Relaxed point defects in Ca4Bi2O (I4/mmm)

Each is one defect in a periodic cell, named by the atoms that it adds and removes. Nearby atoms may have rearranged, and its site needn't be the most stable one. Unless it was free, the lattice is the bulk crystal's, which may come from another functional.

Ag in place of one Ca atom (AgBi14Ca27O7, charge -1), relaxed in r2SCAN+rVV10:
49
Lattice="9.4293 -4.7146 0 2.3573 7.072 -8.2161 2.3573 7.072 8.2161" pbc="T T T"
Bi 4.759 4.671 -5.919
Bi 9.354 4.728 -5.902
Ca 7.072 2.312 -5.523
Ca 7.048 7.059 -5.53
Ag 11.792 3.647 -4.85
Ca 4.696 4.723 -2.752
Ca 9.454 -0.02 -2.744
Ca 9.419 4.684 -2.665
Ca 4.737 9.438 -2.654
Bi 7.069 2.337 -2.313
Bi 2.373 2.36 -2.317
Bi 2.359 7.042 -2.3
Bi 11.781 7.03 -2.333
Bi 7.06 7.057 -2.313
O 9.404 4.687 -0.054
O 9.454 9.397 -0.065
Ca 9.428 -2.412 0.044
O 4.7 -0.013 -0.01
Ca 7.072 -0.017 -0.008
Ca 4.707 2.342 -0.023
Ca 9.421 2.343 -0.003
Ca 2.354 4.704 -0.014
O 4.707 4.707 0.019
Ca 7.055 4.7 -0.009
Ca 11.781 4.716 -0.002
Ca 9.438 7.05 -0.013
Ca 4.713 7.07 0.002
O 4.72 9.436 0.012
Ca 7.082 9.429 0.003
Ca 9.425 11.761 -0.018
Ca 2.304 -0.021 0.061
O 9.43 -0.025 0.064
Ca 11.839 9.403 0.054
Ca 4.717 11.829 0.07
Bi 7.057 2.349 2.314
Bi 2.434 2.388 2.312
Bi 11.781 2.354 2.297
Bi 11.749 7.032 2.299
Bi 7.066 7.057 2.308
Ca 9.427 0.002 2.663
Ca 4.722 4.736 2.684
Ca 9.421 4.701 2.693
Ca 4.708 9.448 2.671
Ca 7.101 2.335 5.567
Ca 7.048 7.049 5.551
Ca 2.361 7.056 5.552
Bi 4.731 4.688 5.896
Bi 9.43 4.722 5.903
O 2.359 7.063 7.875

Ag in place of one Ca atom (AgBi14Ca27O7, charge +1), loosely relaxed in r2SCAN+rVV10:
49
Lattice="9.4293 -4.7146 0 2.3573 7.072 -8.2161 2.3573 7.072 8.2161" pbc="T T T"
O 10.604 3.726 -6.68
Bi 4.693 4.837 -5.982
Bi 9.23 5.073 -5.681
Ca 6.843 7.318 -5.654
Ca 7.093 2.472 -5.583
Ca 11.822 2.472 -5.443
Ca 9.485 0.043 -2.939
Ca 4.794 4.824 -2.798
Ca 4.723 9.535 -2.687
Ca 9.48 4.837 -2.557
Bi 2.43 2.517 -2.358
Bi 7.114 7.167 -2.407
Bi 7.155 2.393 -2.285
Bi 11.743 2.393 -2.258
Bi 11.807 7.159 -2.269
Ag 9.517 -2.107 -0.185
O 4.755 9.496 -0.169
Ca 2.268 0.217 -0.108
Ca 4.781 2.487 -0.054
Ca 2.484 4.772 -0.059
Ca 4.731 7.185 -0.05
Ca 7.108 9.521 -0.064
Ca 4.782 11.854 -0.109
Ca 4.644 -2.233 -0.017
Ca 6.961 0.066 0.043
Ca 9.443 2.642 0.014
O 4.753 4.828 0.03
Ca 11.847 4.847 -0.017
Ca 7.087 4.878 -0.02
O 9.454 4.871 -0.041
Ca 9.509 7.246 -0.007
Ca 11.998 9.645 -0.012
O 4.69 0.155 0.075
O 9.475 9.577 0.06
Bi 11.752 2.435 2.249
Bi 2.228 2.566 2.203
Bi 11.84 7.172 2.213
Bi 7.126 2.465 2.276
Bi 7.084 7.206 2.264
Ca 4.74 4.849 2.644
Ca 9.477 4.891 2.715
Ca 4.749 9.555 2.68
Ca 9.436 0.129 2.934
Ca 7.165 2.453 5.529
Ca 2.411 7.204 5.52
Ca 7.07 7.211 5.46
Bi 4.83 4.773 5.819
Bi 9.514 4.928 6.003
O 2.464 6.95 7.733

Ag in place of one Ca atom (AgBi14Ca27O7, charge -3), loosely relaxed in r2SCAN+rVV10:
49
Lattice="9.4293 -4.7146 0 2.3573 7.072 -8.2161 2.3573 7.072 8.2161" pbc="T T T"
Ca 7.094 4.715 -8.201
Bi 9.431 4.907 -5.952
Bi 4.751 4.692 -5.932
Ca 7.075 2.342 -5.523
Ca 7.06 7.098 -5.527
Ag 10.062 2.351 -4.649
Ca 9.465 0 -2.715
Ca 4.724 4.736 -2.715
Ca 9.463 4.689 -2.729
Ca 4.725 9.42 -2.712
Bi 2.375 2.362 -2.318
Bi 7.054 2.367 -2.285
Bi 2.437 7.077 -2.305
Bi 7.11 7.098 -2.306
Bi 11.808 7.075 -2.304
O 4.701 0.011 -0.068
Ca 7.08 0.032 -0.054
O 4.747 4.732 -0.079
Ca 11.804 4.673 -0.053
O 9.45 -0.003 0.003
Ca 4.698 2.368 -0.01
Ca 9.448 2.353 -0.019
Ca 2.379 4.733 -0.038
Ca 7.088 4.702 -0.039
O 9.436 4.695 -0.034
Ca 4.751 7.074 -0.011
Ca 9.47 7.053 -0.011
O 4.747 9.434 -0.006
Ca 7.107 9.434 0.003
O 9.494 9.414 0.001
Ca 9.459 -2.389 0.065
Ca 2.315 -0.005 0.068
Ca 11.867 9.428 0.141
Ca 4.734 11.819 0.064
Bi 2.411 2.397 2.283
Bi 7.086 2.371 2.308
Bi 11.78 6.871 2.258
Bi 2.396 7.057 2.307
Bi 7.093 7.053 2.297
Ca 9.465 0.021 2.661
Ca 4.728 4.723 2.701
Ca 9.424 4.696 2.684
Ca 4.746 9.424 2.668
Ca 7.139 2.351 5.566
Ca 2.366 7.071 5.573
Ca 7.076 7.071 5.565
Bi 4.745 4.7 5.923
Bi 9.437 4.71 5.922
O 2.37 7.072 7.898

Ag in place of one Ca atom (AgBi14Ca27O7, atomic moments summing to 0.4 μB), relaxed in r2SCAN+rVV10:
49
Lattice="9.4293 -4.7146 0 2.3573 7.072 -8.2161 2.3573 7.072 8.2161" pbc="T T T"
O 10.726 3.869 -6.731
Bi 4.684 4.843 -5.962
Bi 9.186 4.967 -5.672
Ca 6.907 7.326 -5.651
Ca 7.052 2.44 -5.605
Ca 11.838 2.539 -5.441
Ca 9.458 0.051 -2.88
Ca 4.78 4.814 -2.773
Ca 4.744 9.526 -2.683
Ca 9.481 4.813 -2.544
Bi 7.125 7.15 -2.396
Bi 7.122 2.412 -2.307
Bi 11.765 2.401 -2.268
Bi 2.409 2.52 -2.349
Bi 11.79 7.155 -2.312
Ag 9.488 -1.803 -0.198
O 4.754 9.483 -0.17
Ca 2.228 0.249 -0.089
Ca 7.107 9.512 -0.068
Ca 4.768 11.847 -0.113
Ca 4.632 -2.241 -0.018
Ca 6.969 0.048 0.023
Ca 4.768 2.474 -0.045
Ca 9.441 2.572 0.01
Ca 2.475 4.772 -0.028
O 4.762 4.819 0.031
O 9.462 4.843 -0.048
Ca 11.844 4.829 -0.022
Ca 7.096 4.862 -0.023
Ca 4.742 7.171 -0.049
Ca 9.531 7.246 -0.021
Ca 12.04 9.715 0.009
O 4.681 0.143 0.07
O 9.451 9.564 0.078
Bi 11.853 7.197 2.233
Bi 7.134 2.462 2.274
Bi 11.78 2.451 2.261
Bi 2.336 2.554 2.271
Bi 7.08 7.192 2.27
Ca 4.752 4.825 2.662
Ca 9.47 4.868 2.707
Ca 4.74 9.545 2.703
Ca 9.42 0.053 2.85
Ca 7.155 2.457 5.506
Ca 11.822 2.48 5.518
Ca 7.062 7.181 5.481
Bi 4.809 4.773 5.827
Bi 9.456 4.891 5.935
O 2.445 6.927 7.721

Ag in place of one Ca atom (AgBi14Ca27O7, charge -2, atomic moments summing to 0.3 μB), relaxed in r2SCAN+rVV10:
49
Lattice="9.4293 -4.7146 0 2.3573 7.072 -8.2161 2.3573 7.072 8.2161" pbc="T T T"
Bi 9.361 4.783 -5.952
Bi 4.824 4.737 -5.938
Ca 7.078 2.386 -5.521
Ca 7.07 7.142 -5.499
Ag 2.371 5.518 -4.703
Ca 9.464 4.72 -2.816
Ca 4.701 9.469 -2.779
Ca 9.424 0.005 -2.734
Ca 4.739 4.757 -2.675
Bi 2.356 2.406 -2.341
Bi 7.109 2.395 -2.322
Bi 11.787 2.412 -2.313
Bi 7.079 7.101 -2.315
Bi 11.779 7.068 -2.34
O 4.695 0.051 -0.144
O 4.735 4.759 -0.062
O 9.438 9.458 -0.08
Ca 4.723 -2.311 -0.048
Ca 2.31 0.038 0.021
Ca 7.068 0.023 -0.021
Ca 4.709 2.395 -0.034
Ca 9.439 2.381 0.001
Ca 2.36 4.731 -0.011
Ca 7.086 4.743 -0.012
Ca 11.793 4.755 -0.004
Ca 4.718 7.105 -0.008
Ca 9.428 7.102 -0.034
Ca 7.069 9.469 -0.022
Ca 11.829 9.47 0.024
Ca 9.426 -2.38 0.056
O 9.426 0.016 0.094
O 9.436 4.738 0.107
O 4.716 9.478 0.101
Ca 4.713 11.865 0.051
Bi 2.402 2.416 2.275
Bi 7.057 2.386 2.298
Bi 2.369 7.093 2.29
Bi 7.077 7.112 2.305
Bi 11.689 7.091 2.285
Ca 9.427 0.015 2.617
Ca 9.419 4.721 2.635
Ca 4.71 9.452 2.647
Ca 4.724 4.746 2.679
Ca 11.79 2.392 5.548
Ca 7.104 2.392 5.558
Ca 7.043 7.116 5.569
Bi 4.707 4.714 5.889
Bi 9.426 4.764 5.874
O 11.781 2.383 7.867

Na in place of one Ca atom (Bi14Ca27NaO7, charge +1), relaxed in r2SCAN+rVV10:
49
Lattice="9.4293 -4.7146 0 2.3573 7.072 -8.2161 2.3573 7.072 8.2161" pbc="T T T"
O 9.504 3.233 -6.103
Bi 4.781 4.848 -5.975
Bi 9.525 5.477 -5.898
Ca 7.386 2.54 -5.636
Ca 11.6 2.548 -5.621
Ca 6.881 7.282 -5.436
Ca 9.487 0.068 -3.026
Ca 4.787 4.825 -2.836
Ca 9.49 4.915 -2.683
Ca 4.774 9.546 -2.67
Bi 7.192 2.483 -2.376
Bi 11.774 2.409 -2.324
Bi 2.378 2.562 -2.344
Bi 7.118 7.187 -2.299
Bi 11.833 7.191 -2.234
O 4.68 0.167 -0.299
Ca 6.92 0.152 -0.232
Ca 4.694 -2.184 -0.079
Ca 2.319 0.192 -0.065
Ca 4.752 2.473 -0.069
O 9.47 4.851 -0.052
O 4.781 9.521 -0.082
Na 9.45 -2.33 -0.04
Ca 9.48 2.634 -0.042
Ca 2.558 4.8 -0.041
Ca 7.112 4.849 -0.025
Ca 11.867 4.82 -0.05
Ca 4.79 7.194 -0.026
Ca 9.489 7.219 -0.004
Ca 7.144 9.554 -0.007
O 9.497 9.594 -0.045
Ca 11.868 9.617 -0.026
Ca 4.785 11.898 -0.039
O 4.79 4.812 0.078
Bi 7.167 2.272 2.245
Bi 11.841 7.036 2.18
Bi 2.347 2.512 2.27
Bi 2.39 7.169 2.252
Bi 7.142 7.185 2.28
Ca 4.777 4.815 2.653
Ca 9.469 4.831 2.676
Ca 4.798 9.53 2.65
Ca 9.722 0.18 2.981
Ca 7.135 2.478 5.532
Ca 7.007 7.213 5.455
Ca 11.829 2.525 5.6
Bi 4.746 4.807 5.843
Bi 9.476 4.875 5.874
O 2.388 7.126 8.082

Na in place of one Ca atom (Bi14Ca27NaO7, atomic moments summing to 0.2 μB), loosely relaxed in r2SCAN+rVV10:
49
Lattice="9.4293 -4.7146 0 2.3573 7.072 -8.2161 2.3573 7.072 8.2161" pbc="T T T"
O 9.503 3.178 -6.098
Bi 4.768 4.86 -5.983
Bi 9.478 5.419 -5.853
Ca 7.383 2.545 -5.625
Ca 11.611 2.559 -5.614
Ca 6.888 7.276 -5.424
Ca 9.493 0.078 -2.938
Ca 4.775 4.83 -2.831
Ca 4.769 9.55 -2.669
Ca 9.492 4.899 -2.649
Bi 2.403 2.545 -2.366
Bi 7.164 2.511 -2.39
Bi 2.388 7.161 -2.353
Bi 7.115 7.19 -2.294
Bi 11.831 7.196 -2.285
O 4.708 0.164 -0.296
Ca 6.999 0.145 -0.208
Na 9.451 -2.252 -0.051
Ca 4.705 -2.173 -0.086
Ca 2.321 0.204 -0.075
Ca 4.758 2.471 -0.074
Ca 9.487 2.572 -0.055
Ca 2.501 4.796 -0.061
O 9.471 4.837 -0.053
Ca 11.864 4.819 -0.051
O 4.781 9.525 -0.076
Ca 7.11 4.837 -0.024
Ca 4.781 7.188 -0.026
Ca 9.502 7.216 -0.007
Ca 7.144 9.556 -0.007
O 9.495 9.596 -0.045
Ca 11.872 9.624 -0.034
Ca 4.768 11.905 -0.047
O 4.777 4.816 0.084
Bi 11.847 7.031 2.216
Bi 7.136 2.301 2.262
Bi 2.354 2.494 2.27
Bi 2.414 7.184 2.27
Bi 7.145 7.186 2.28
Ca 4.764 4.815 2.636
Ca 9.471 4.812 2.672
Ca 4.79 9.529 2.656
Ca 9.685 0.174 2.894
Ca 7.134 2.478 5.536
Ca 7.045 7.213 5.472
Ca 11.823 2.537 5.598
Bi 4.743 4.819 5.844
Bi 9.469 4.863 5.86
O 2.392 7.137 8.066

Na in place of one Ca atom (Bi14Ca27NaO7, charge -1), loosely relaxed in r2SCAN+rVV10:
49
Lattice="9.4293 -4.7146 0 2.3573 7.072 -8.2161 2.3573 7.072 8.2161" pbc="T T T"
Bi 4.715 4.715 -5.928
Bi 9.426 4.707 -5.92
Ca 7.079 2.366 -5.542
Ca 7.055 7.067 -5.537
Na 2.358 7.072 -5.33
Ca 9.451 0.011 -2.706
Ca 4.711 4.734 -2.699
Ca 9.446 4.688 -2.7
Ca 4.707 9.412 -2.698
Bi 2.375 2.374 -2.301
Bi 7.08 2.362 -2.307
Bi 11.784 7.048 -2.311
Bi 2.359 7.069 -2.261
Bi 7.076 7.07 -2.306
Ca 9.426 -2.385 0.019
Ca 2.326 -0.005 0.016
O 4.699 0.008 -0.039
Ca 7.07 -0.005 -0.007
O 9.427 -0.012 0.019
Ca 4.715 2.363 -0.008
Ca 9.433 2.352 0.007
Ca 2.36 4.712 0.011
O 4.725 4.723 -0.007
Ca 7.074 4.715 -0.012
O 9.422 4.707 0.019
Ca 11.787 4.717 0.007
Ca 4.717 7.079 0.006
Ca 9.435 7.066 -0.005
O 4.719 9.444 0.005
Ca 7.075 9.434 -0.001
O 9.444 9.421 -0.037
Ca 11.815 9.431 0.019
Ca 4.719 11.816 0.022
Bi 2.359 2.364 2.292
Bi 7.069 2.363 2.298
Bi 2.363 7.077 2.317
Bi 7.07 7.063 2.305
Bi 11.792 7.071 2.295
Ca 9.428 -0.017 2.666
Ca 4.711 4.713 2.689
Ca 9.429 4.72 2.683
Ca 4.717 9.451 2.673
Ca 7.091 2.351 5.541
Ca 7.069 7.073 5.547
Ca 2.364 7.072 5.561
Bi 4.724 4.696 5.905
Bi 9.433 4.732 5.896
O 2.357 7.073 7.912
Ca 7.072 4.716 8.211

Si in place of one Bi atom (Bi13Ca28O7Si, charge -1), loosely relaxed in r2SCAN+rVV10:
49
Lattice="9.4293 -4.7146 0 2.3573 7.072 -8.2161 2.3573 7.072 8.2161" pbc="T T T"
Bi 4.696 4.732 -5.924
Bi 9.448 4.691 -5.919
Ca 7.064 2.361 -5.55
Ca 7.079 7.069 -5.548
Ca 11.784 2.358 -5.155
Ca 9.538 0.113 -2.684
Ca 9.533 4.595 -2.677
Ca 4.62 4.829 -2.667
Ca 4.628 9.302 -2.674
Bi 2.374 2.368 -2.325
Bi 7.06 2.37 -2.325
Bi 7.106 7.048 -2.319
Bi 11.775 7.052 -2.324
Si 2.36 7.068 -2.135
Ca 9.438 -2.372 -0.029
Ca 2.335 -0.007 -0.018
O 4.709 -0.002 0.011
Ca 7.085 0.008 -0.022
Ca 4.707 2.359 -0.018
Ca 9.475 2.358 -0.021
O 4.718 4.712 0.039
Ca 7.073 4.708 -0.029
O 9.435 4.717 0.05
Ca 11.79 4.656 -0.027
Ca 2.359 4.767 -0.027
Ca 4.672 7.068 -0.026
Ca 9.444 7.066 -0.013
O 4.717 9.432 0.039
Ca 7.069 9.414 -0.027
O 9.437 9.43 0.02
Ca 11.815 9.43 -0.012
Ca 4.712 11.795 -0.029
O 9.432 -0.005 0.051
Bi 2.335 2.328 2.294
Bi 7.066 2.356 2.291
Bi 7.071 7.069 2.291
Bi 11.817 7.091 2.294
Bi 2.365 7.064 2.353
Ca 9.432 0.006 2.645
Ca 4.707 9.422 2.649
Ca 4.705 4.709 2.664
Ca 9.436 4.716 2.651
Ca 7.083 2.347 5.511
Ca 7.074 7.069 5.516
Ca 2.362 7.068 5.551
Bi 4.717 4.676 5.892
Bi 9.434 4.747 5.889
O 2.361 7.071 7.924
Ca 7.075 4.714 8.198

Si in place of one Bi atom (Bi13Ca28O7Si, charge +1), loosely relaxed in r2SCAN+rVV10:
49
Lattice="9.4293 -4.7146 0 2.3573 7.072 -8.2161 2.3573 7.072 8.2161" pbc="T T T"
Ca 7.115 4.671 -8.166
Bi 4.732 4.712 -5.946
Bi 9.498 4.66 -5.832
Ca 7.089 2.332 -5.519
Ca 7.106 7.017 -5.471
Ca 2.414 7.003 -5.178
Ca 4.707 4.733 -2.906
Ca 9.476 0.013 -2.658
Ca 4.693 9.383 -2.676
Ca 9.513 4.673 -2.605
Bi 2.406 2.339 -2.287
Bi 7.042 2.374 -2.263
Bi 7.111 7.047 -2.273
Bi 11.809 7.034 -2.302
Si 2.547 6.922 -2.076
O 3.692 5.736 -1.245
O 9.492 4.683 -0.105
Ca 9.444 -2.417 0.026
O 4.735 -0.062 0.044
Ca 7.099 -0.051 0.035
Ca 2.345 -0.049 0.015
O 9.391 -0.031 0.045
Ca 4.712 2.154 0.001
Ca 9.484 2.323 -0.004
Ca 2.229 4.686 0.004
Ca 7.267 4.712 -0.01
Ca 11.826 4.687 0.014
Ca 9.491 7.074 0.026
Ca 4.733 7.209 0.007
Ca 7.112 9.417 0.038
Ca 11.835 9.404 0.04
Ca 4.726 11.787 0.027
O 9.469 9.397 0.103
O 4.753 9.473 0.1
Bi 2.425 2.369 2.303
Bi 7.039 2.409 2.289
Bi 2.4 7.013 2.33
Bi 7.059 6.967 2.305
Bi 11.807 7.054 2.351
Ca 9.429 -0.012 2.716
Ca 4.734 9.427 2.711
Ca 9.5 4.677 2.795
Ca 4.708 4.705 3.012
Ca 7.101 2.33 5.531
Ca 7.091 7.006 5.524
Ca 2.383 7.051 5.599
Bi 9.445 4.698 5.945
Bi 4.757 4.66 6.007
O 2.379 7.056 8.022

Si in place of one Bi atom (Bi13Ca28O7Si, atomic moments summing to 0.2 μB), loosely relaxed in r2SCAN+rVV10:
49
Lattice="9.4293 -4.7146 0 2.3573 7.072 -8.2161 2.3573 7.072 8.2161" pbc="T T T"
Ca 7.112 4.675 -8.166
Bi 4.726 4.707 -5.924
Bi 9.487 4.665 -5.839
Ca 7.094 2.326 -5.514
Ca 7.112 7.016 -5.474
Ca 2.39 7.039 -5.227
Ca 4.722 4.714 -2.834
Ca 9.478 0.053 -2.655
Ca 4.668 9.387 -2.685
Ca 9.6 4.545 -2.58
Bi 2.411 2.339 -2.288
Bi 7.063 2.35 -2.255
Bi 7.114 7.027 -2.271
Bi 11.804 7.038 -2.284
Si 2.397 7.084 -2.153
O 3.522 5.887 -1.421
Ca 9.466 -2.406 0.022
Ca 7.115 -0.05 0.044
Ca 2.361 -0.042 0.019
O 9.434 -0.034 0.032
Ca 9.474 2.321 0.037
Ca 2.312 4.705 -0.015
Ca 7.221 4.694 0.03
O 9.48 4.682 -0.03
Ca 11.823 4.69 0.045
Ca 4.705 7.128 -0.028
Ca 9.479 7.058 0.027
Ca 7.103 9.396 0.036
Ca 11.836 9.403 0.039
Ca 4.734 11.772 0.028
O 4.746 -0.055 0.073
Ca 4.742 2.203 0.051
O 4.75 9.438 0.109
O 9.468 9.397 0.094
Bi 2.396 2.333 2.317
Bi 7.092 2.345 2.338
Bi 2.399 7.019 2.337
Bi 7.086 7.013 2.323
Bi 11.819 7.056 2.35
Ca 9.458 -0.033 2.722
Ca 4.745 9.397 2.699
Ca 9.488 4.685 2.774
Ca 4.737 4.681 2.914
Ca 7.101 2.323 5.541
Ca 7.105 7.031 5.529
Ca 2.39 7.045 5.602
Bi 9.45 4.701 5.949
Bi 4.758 4.655 5.984
O 2.385 7.049 8.026

Cu in place of one Ca atom (Bi14Ca27CuO7, charge -1), loosely relaxed in r2SCAN+rVV10:
49
Lattice="9.4293 -4.7146 0 2.3573 7.072 -8.2161 2.3573 7.072 8.2161" pbc="T T T"
Bi 9.366 4.792 -5.956
Bi 4.692 4.754 -5.905
Ca 7.073 2.401 -5.549
Ca 7.061 7.154 -5.537
Cu 2.352 5.532 -4.74
Ca 9.464 4.715 -2.824
Ca 4.705 9.458 -2.757
Ca 9.412 0.002 -2.672
Ca 4.746 4.753 -2.677
Bi 2.364 7.072 -2.422
Bi 2.36 2.4 -2.321
Bi 7.097 2.391 -2.321
Bi 7.11 7.107 -2.312
Bi 11.77 7.087 -2.318
O 4.677 0.048 -0.056
O 4.746 4.758 -0.058
Ca 4.7 -2.308 -0.007
Ca 7.057 0.026 -0.014
O 9.423 0.014 0.004
Ca 2.293 0.057 0.049
Ca 4.71 2.398 -0.021
Ca 9.441 2.376 -0.021
Ca 2.365 4.738 -0.025
Ca 7.1 4.747 -0.014
Ca 11.801 4.728 -0.036
Ca 4.723 7.096 -0.039
Ca 9.458 7.108 -0.005
O 4.715 9.463 0.004
Ca 7.069 9.453 -0.011
O 9.443 9.466 0.034
Ca 4.702 11.868 0.039
Ca 9.418 -2.373 0.064
O 9.457 4.742 0.08
Ca 11.84 9.484 0.064
Bi 2.389 2.425 2.275
Bi 7.078 2.394 2.289
Bi 2.37 7.086 2.274
Bi 7.085 7.1 2.295
Bi 11.791 7.1 2.324
Ca 9.426 0.012 2.649
Ca 9.44 4.728 2.639
Ca 4.722 4.753 2.674
Ca 4.702 9.429 2.656
Ca 7.102 2.391 5.521
Ca 11.782 2.391 5.534
Ca 7.054 7.103 5.55
Bi 4.721 4.725 5.92
Bi 9.405 4.753 5.895
O 11.78 2.393 7.848

Cu in place of one Ca atom (Bi14Ca27CuO7, charge -3), loosely relaxed in r2SCAN+rVV10:
49
Lattice="9.4293 -4.7146 0 2.3573 7.072 -8.2161 2.3573 7.072 8.2161" pbc="T T T"
Ca 7.106 4.704 -8.197
Bi 4.764 4.675 -5.928
Bi 9.463 4.806 -5.949
Ca 7.116 2.34 -5.486
Ca 7.085 7.07 -5.547
Cu 9.879 2.342 -4.549
Ca 9.452 4.63 -2.762
Ca 9.451 0.057 -2.744
Ca 4.714 4.741 -2.72
Ca 4.714 9.408 -2.718
Bi 2.397 7.082 -2.376
Bi 2.378 2.364 -2.325
Bi 7.111 7.084 -2.314
Bi 11.805 7.066 -2.316
Bi 7.031 2.366 -2.243
O 4.746 4.739 -0.071
Ca 11.806 4.678 -0.057
Ca 9.465 -2.382 0.046
O 4.71 0.004 -0.017
Ca 7.087 0.021 -0.033
O 9.453 0.002 0.024
Ca 4.691 2.367 0.006
Ca 9.448 2.356 -0.002
Ca 2.378 4.743 -0.048
Ca 7.09 4.705 -0.029
O 9.444 4.699 0.023
Ca 4.745 7.078 -0.021
Ca 9.48 7.055 -0.014
O 4.748 9.435 -0.022
Ca 7.116 9.429 0.002
O 9.499 9.411 -0.045
Ca 4.738 11.815 0.047
Ca 2.319 -0.01 0.078
Ca 11.877 9.431 0.115
Bi 2.419 2.401 2.293
Bi 7.095 2.373 2.313
Bi 11.814 6.97 2.26
Bi 2.393 7.069 2.305
Bi 7.096 7.065 2.293
Ca 9.456 -0.002 2.665
Ca 4.732 4.728 2.693
Ca 9.454 4.726 2.667
Ca 4.734 9.444 2.669
Ca 7.146 2.352 5.568
Ca 2.369 7.073 5.568
Ca 7.081 7.071 5.559
Bi 4.753 4.695 5.918
Bi 9.443 4.727 5.905
O 2.38 7.073 7.883

Cu in place of one Ca atom (Bi14Ca27CuO7, charge +1), loosely relaxed in r2SCAN+rVV10:
49
Lattice="9.4293 -4.7146 0 2.3573 7.072 -8.2161 2.3573 7.072 8.2161" pbc="T T T"
Bi 4.733 4.55 -5.93
Bi 9.31 4.773 -5.793
Ca 6.977 7.135 -5.488
Ca 6.949 2.264 -5.237
Cu 11.675 4.043 -4.726
Ca 9.336 -0.035 -2.768
Ca 4.584 4.718 -2.711
Ca 4.615 9.376 -2.687
Ca 9.12 4.53 -2.628
Bi 11.452 6.737 -2.632
Bi 11.65 2.347 -2.493
Bi 2.251 2.358 -2.288
Bi 6.975 7.121 -2.268
Bi 6.891 2.259 -2.21
O 12.533 8.125 -1.349
O 9.246 4.642 -0.161
O 0.094 0.168 -0.113
Ca 11.65 4.641 -0.056
O 4.571 4.736 -0.121
Ca 2.259 4.769 -0.057
Ca 9.307 6.855 -0.052
O 4.54 9.453 -0.11
Ca 6.977 0.015 0.042
Ca 4.55 2.371 0.025
Ca 9.313 2.355 -0.034
Ca 6.886 4.696 0.001
Ca 4.557 7.065 -0.034
Ca 6.768 9.43 0.009
Ca 4.58 11.861 0.017
Ca 9.424 -2.311 0.105
Ca 4.631 -2.187 0.082
O 9.338 0.034 0.084
Ca 2.241 0.014 0.209
O 4.624 0.036 0.212
Ca 12.057 9.5 0.287
Bi 6.942 2.418 2.228
Bi 11.531 7.013 2.228
Bi 11.682 2.392 2.331
Bi 6.955 7.084 2.253
Bi 2.278 2.432 2.374
Ca 9.391 0.103 2.522
Ca 9.283 4.661 2.807
Ca 4.569 4.77 2.778
Ca 4.541 9.451 2.75
Ca 6.958 2.336 5.242
Ca 6.893 7.081 5.466
Ca 11.628 2.326 5.72
Bi 9.237 4.648 6.044
Bi 4.687 4.663 5.988

Cu in place of one Ca atom (Bi14Ca27CuO7, charge -2, atomic moments summing to 0.4 μB), relaxed in r2SCAN+rVV10:
49
Lattice="9.4293 -4.7146 0 2.3573 7.072 -8.2161 2.3573 7.072 8.2161" pbc="T T T"
Bi 4.745 4.751 -5.922
Bi 9.377 4.805 -5.938
Ca 7.07 2.401 -5.564
Ca 7.059 7.139 -5.532
Cu 2.369 5.295 -4.612
Ca 9.483 4.714 -2.81
Ca 9.475 -0.002 -2.719
Ca 4.695 4.75 -2.71
Ca 4.692 9.461 -2.738
Bi 11.788 2.389 -2.405
Bi 2.36 2.363 -2.316
Bi 7.096 2.399 -2.339
Bi 7.095 7.106 -2.322
Bi 11.766 7.094 -2.333
O 4.691 0.049 -0.072
O 4.732 4.763 -0.077
Ca 4.719 -2.307 -0.018
Ca 7.072 0.032 -0.03
O 9.432 0.019 0.005
Ca 4.701 2.401 -0.031
Ca 9.451 2.385 -0.03
Ca 2.362 4.741 -0.033
Ca 7.084 4.749 -0.03
Ca 11.798 4.758 -0.011
Ca 4.711 7.11 -0.037
Ca 9.437 7.111 -0.022
O 4.713 9.477 0.02
Ca 7.067 9.472 -0.009
O 9.44 9.466 0.031
Ca 4.711 11.87 0.049
Ca 9.429 -2.374 0.057
Ca 2.301 0.041 0.054
O 9.441 4.745 0.076
Ca 11.836 9.481 0.059
Bi 2.396 2.44 2.29
Bi 7.074 2.397 2.286
Bi 2.37 7.096 2.286
Bi 7.065 7.108 2.305
Bi 11.754 7.113 2.302
Ca 9.431 0.023 2.639
Ca 9.44 4.745 2.629
Ca 4.719 4.754 2.672
Ca 4.703 9.482 2.693
Ca 7.104 2.4 5.519
Ca 11.791 2.393 5.551
Ca 7.036 7.11 5.562
Bi 4.718 4.713 5.89
Bi 9.411 4.763 5.875
O 11.777 2.389 7.872
